Relaxed surfaces of CaLiAs (F-43m)

Miller indices refer to the conventional cell with roughly a = 6.7 Å. A slab's termination, or an adsorbate's site, needn't be the most stable one. Unless it was free, the lattice is the bulk crystal's, which may come from another functional.

A (111) slab (4 As, 4 Ca and 4 Li atoms), relaxed in r2SCAN with the first 6 atoms held:
12
Lattice="4.7029 0 0 -2.3514 4.0728 0 0 0 28.4596" pbc="T T F"
Li 2.351 1.358 11.35
As 0 0 12.31
Ca 0 2.715 13.27
Li 0 0 15.19
As 0 2.715 16.15
Ca 2.351 1.358 17.11
Li 0 2.715 7.652
As 2.351 1.358 8.474
Ca 0 0 9.404
Li 0 2.715 18.943
As 2.351 1.358 20.044
Ca 0 0 20.931

A (110) slab (7 As, 7 Ca and 7 Li atoms), relaxed in r2SCAN:
21
Lattice="4.7029 0 0 0 6.6509 0 0 0 29.1286" pbc="T T F"
Ca 0 0.075 7.476
As 2.351 1.683 7.604
Li 0 3.082 7.8
Li 2.351 0.067 9.796
As 0 5.02 9.783
Ca 2.351 3.364 9.917
As 2.351 1.667 12.242
Ca 0 6.646 12.18
Li 0 3.288 12.263
Li 2.351 0.046 14.564
Ca 2.351 3.356 14.564
As 0 5.01 14.564
As 2.351 1.667 16.886
Li 0 3.288 16.866
Ca 0 6.646 16.948
Ca 2.351 3.364 19.212
Li 2.351 0.067 19.333
As 0 5.02 19.346
Li 0 3.082 21.328
As 2.351 1.683 21.525
Ca 0 0.075 21.652

A (331) slab (10 As, 10 Ca and 10 Li atoms), relaxed in r2SCAN with the first 12 atoms held:
30
Lattice="4.7029 0 0 2.3514 10.2497 0 0 0 29.5152" pbc="T T F"
Li 4.703 4.316 12.087
As 2.351 2.697 12.469
Ca 4.703 1.079 12.85
Li 2.351 8.092 13.613
As 4.703 6.473 13.995
Ca 2.351 4.855 14.376
Li 2.351 1.618 15.139
As 0 0 15.521
Ca 4.703 8.631 15.902
Li 4.703 5.395 16.665
As 2.351 3.776 17.046
Ca 4.703 2.158 17.428
Li 4.703 3.255 7.694
As 2.351 1.659 7.969
Ca 4.703 0.138 8.246
Li 2.351 6.776 9.273
As 4.703 5.426 9.444
Ca 2.351 3.783 9.82
Li 2.351 0.574 10.486
As 2.351 9.179 10.908
Ca 4.703 7.575 11.293
Li 2.351 9.199 18.16
As 4.703 7.624 18.671
Ca 2.351 5.96 18.906
Li 2.351 2.826 19.68
As 4.703 1.108 20.139
Ca 4.703 9.825 20.441
Li 4.703 6.168 21.049
As 2.351 4.833 21.552
Ca 4.703 3.28 21.979

A (211) slab (20 As, 20 Ca and 20 Li atoms), relaxed in r2SCAN with the first 18 atoms held:
60
Lattice="9.4057 0 0 0 11.5196 0 0 0 28.596" pbc="T T F"
Ca 2.351 0 12.94
Ca 7.054 0 12.94
Li 2.351 5.76 12.94
Li 7.054 5.76 12.94
As 2.351 8.64 12.94
As 7.054 8.64 12.94
Li 0 1.92 14.298
Li 4.703 1.92 14.298
As 0 4.8 14.298
As 4.703 4.8 14.298
Ca 0 7.68 14.298
Ca 4.703 7.68 14.298
As 2.351 0.96 15.656
As 7.054 0.96 15.656
Ca 2.351 3.84 15.656
Ca 7.054 3.84 15.656
Li 2.351 9.6 15.656
Li 7.054 9.6 15.656
As 7.054 0.784 7.629
Ca 7.054 3.457 7.561
Li 7.054 9.501 7.74
As 4.792 8.593 8.921
As 9.317 8.593 8.921
Ca 4.752 11.366 8.893
Ca 9.357 11.366 8.893
Li 0.127 5.981 9.087
Li 4.576 5.981 9.087
As 7.054 4.745 10.032
Ca 2.351 7.834 10.125
Li 7.054 1.792 10.224
As 2.351 4.841 10.207
Ca 7.054 7.652 10.265
Li 2.351 2.199 10.609
As 0.029 0.997 11.541
As 4.673 0.997 11.541
Ca 4.73 3.891 11.542
Ca 9.379 3.891 11.542
Li 4.719 9.506 11.571
Li 9.39 9.506 11.571
Ca 0.061 0.063 17.042
Ca 4.642 0.063 17.042
Li 0.145 5.85 16.986
Li 4.558 5.85 16.986
As 0.049 8.662 17.015
As 4.654 8.662 17.015
Ca 7.054 7.593 18.215
As 2.351 4.999 18.307
As 7.054 4.674 18.523
Ca 2.351 7.799 18.453
Li 7.054 1.632 18.559
Ca 0.168 3.527 19.378
Ca 4.535 3.527 19.378
Li 5.196 9.71 19.549
Li 8.913 9.71 19.549
As 4.836 0.768 19.846
As 9.272 0.768 19.846
Li 2.351 0.607 20.004
Li 7.054 6.157 20.789
As 7.054 8.588 20.874
Ca 7.054 11.335 21.386
